Relaxed surfaces of TeS2Li6 (Immm)

Miller indices refer to the conventional cell with roughly a = 4.2 Å, b = 12.7 Å, c = 6.0 Å. A slab's termination, or an adsorbate's site, needn't be the most stable one. Unless it was free, the lattice is the bulk crystal's, which may come from another functional.

A (101) slab (18 Li, 6 S and 3 Te atoms), relaxed in r2SCAN:
27
Lattice="7.2845 0 0 -3.5797 6.3443 0 0 0 22.9968" pbc="T T F"
Li 3.907 2.101 7.372
Li -0.09 4.436 7.372
Li 3.585 6.139 7.379
Te 1.219 2.087 7.734
S 4.839 0.004 8.147
S -2.375 4.217 8.147
Li 2.494 4.271 8.834
Li 6.014 2.097 8.999
Li -1.129 6.268 8.999
Li 4.775 0.094 10.606
Li 1.145 1.96 10.63
Li -2.264 4.205 10.606
S 6.075 2.079 11.498
Te 2.45 4.195 11.498
S -1.175 6.312 11.498
Li 0.05 0.086 12.367
Li 3.704 1.952 12.391
Li -0.12 4.185 12.391
Li 6.029 2.123 13.998
Li -1.114 6.294 13.998
Li 2.406 4.12 14.163
S 3.64 2.042 14.85
S -0.01 4.174 14.85
Te 3.681 6.304 15.263
Li 1.315 2.252 15.618
Li 4.99 3.955 15.625
Li 0.993 6.289 15.625

A (031) slab (18 Li, 6 S and 3 Te atoms), relaxed in r2SCAN:
27
Lattice="4.2245 0 0 2.1123 10.9937 0 0 0 23.0502" pbc="T T F"
Li 2.112 3.412 7.302
Li 4.225 7.625 7.346
Li 4.225 0.073 7.593
Te 4.225 4.937 7.857
S 2.112 8.675 8.086
S 2.112 1.225 8.203
Li 4.225 9.866 8.861
Li 2.112 6.267 8.958
Li 4.225 2.407 9.077
Li 2.112 8.492 10.556
Li 2.112 1.455 10.672
Li 4.225 4.935 10.71
S 2.112 6.143 11.492
Te 4.225 9.859 11.525
S 4.225 2.581 11.558
Li 2.112 3.79 12.34
Li 4.225 7.27 12.378
Li 4.225 0.233 12.495
Li 2.112 6.318 13.973
Li 4.225 2.458 14.092
Li 4.225 9.852 14.19
S 4.225 7.499 14.847
S 4.225 0.049 14.964
Te 2.112 3.787 15.193
Li 2.112 8.651 15.457
Li 2.112 1.1 15.704
Li 4.225 5.313 15.748

A (051) slab (30 Li, 10 S and 5 Te atoms), relaxed in r2SCAN with the first 17 atoms held:
45
Lattice="4.2245 0 0 2.1123 16.2905 0 0 0 26.1628" pbc="T T F"
Li 2.112 10.143 11.077
Te 2.112 5.201 11.425
Li 2.112 0.259 11.772
Li 4.225 6.742 12.07
S 4.225 1.607 12.228
Li 2.112 13.07 12.302
Li 2.112 2.877 12.868
S 4.225 14.34 12.943
Li 4.225 9.205 13.101
Li 2.112 15.688 13.398
Te 2.112 10.746 13.746
Li 2.112 5.804 14.093
Li 4.225 12.287 14.391
S 4.225 7.152 14.549
Li 4.225 2.324 14.623
Li 2.112 8.422 15.189
S 2.112 3.594 15.264
Li 4.225 5.468 7.211
S 2.112 6.76 7.647
Li 2.112 2.127 7.826
Li 4.225 7.887 8.206
S 4.225 3.287 8.326
Li 2.112 14.321 8.644
Li 2.112 4.659 8.798
Te 4.225 15.918 8.93
Li 4.225 11.142 9.629
Li 4.225 1.161 9.697
Li 2.112 7.509 9.946
S 2.112 12.343 9.962
S 4.225 8.851 10.522
Li 4.225 13.711 10.576
Li 4.225 3.667 10.756
Li 4.225 14.748 15.449
Li 4.225 4.997 15.797
Te 2.112 16.275 16.207
Li 2.112 1.5 16.431
Li 2.112 11.294 16.362
S 4.225 12.627 16.84
Li 4.225 7.805 16.95
Li 2.112 13.8 17.362
S 2.112 9.168 17.533
Li 2.112 4.36 17.602
Li 4.225 10.41 17.886
Te 4.225 5.553 18.556
Li 2.112 7.177 18.853

A (010) slab (24 Li, 8 S and 4 Te atoms), relaxed in r2SCAN:
36
Lattice="4.2245 0 0 0 12.0216 0 0 0 26.841" pbc="T T F"
Te 0 0 6.984
Li 2.112 1.59 7.33
Li 2.112 10.432 7.33
Li 0 1.464 9.321
S 2.112 2.985 9.315
S 2.112 9.037 9.315
Li 0 10.557 9.321
Li 0 4.201 9.447
Li 0 7.821 9.447
Li 2.112 1.427 11.208
Li 2.112 4.588 11.171
S 0 6.011 11.177
Li 2.112 7.433 11.171
Li 2.112 10.595 11.208
S 0 0 11.326
Li 0 1.349 13.421
Te 2.112 3.047 13.421
Li 0 4.675 13.421
Li 0 7.346 13.421
Te 2.112 8.975 13.421
Li 0 10.673 13.421
S 0 0 15.515
Li 2.112 1.427 15.633
Li 2.112 10.595 15.633
Li 2.112 4.588 15.67
S 0 6.011 15.664
Li 2.112 7.433 15.67
Li 0 4.201 17.394
Li 0 7.821 17.394
Li 0 1.464 17.52
S 2.112 2.985 17.526
S 2.112 9.037 17.526
Li 0 10.557 17.52
Li 2.112 1.59 19.511
Li 2.112 10.432 19.511
Te 0 0 19.857

A (101) slab (30 Li, 10 S and 5 Te atoms), relaxed in r2SCAN with the first 15 atoms held:
45
Lattice="7.2845 0 0 -3.5797 6.3443 0 0 0 29.9094" pbc="T T F"
Li 0.047 0.08 12.266
Li 3.72 1.951 12.411
Li -0.129 4.199 12.411
Li 5.984 2.193 14.043
Li -1.03 6.29 14.043
Li 2.373 4.064 14.187
S 3.661 2.048 14.955
S -0.016 4.194 14.955
Te 3.675 6.293 14.955
Li 1.272 2.178 15.722
Li 4.945 4.048 15.867
Li 1.096 6.296 15.867
Li 3.774 2.043 17.499
Li -0.075 4.291 17.499
Li 3.598 6.162 17.643
Li 3.905 2.096 7.37
Li -0.093 4.431 7.37
Li 3.581 6.132 7.377
Te 1.214 2.078 7.727
S 4.905 4.215 8.149
S 1.26 6.343 8.149
Li 2.487 4.259 8.837
Li 6.008 2.101 9.001
Li -1.122 6.265 9.001
Li 4.771 0.092 10.608
Li 1.148 1.966 10.621
Li -2.265 4.2 10.608
S 6.066 2.099 11.5
Te 2.435 4.17 11.505
S -1.153 6.314 11.5
Te 1.21 2.072 18.405
S 4.864 4.143 18.409
S 1.218 6.272 18.409
Li 5.91 2.042 19.302
Li 2.497 4.276 19.288
Li -1.126 6.15 19.302
Li 4.922 4.141 20.909
Li 1.188 6.322 20.909
Li 1.158 1.982 21.072
S 6.024 2.027 21.76
S -1.195 6.243 21.76
Te 2.431 4.163 22.182
Li 0.064 0.11 22.532
Li 3.738 1.811 22.54
Li -0.26 4.146 22.54
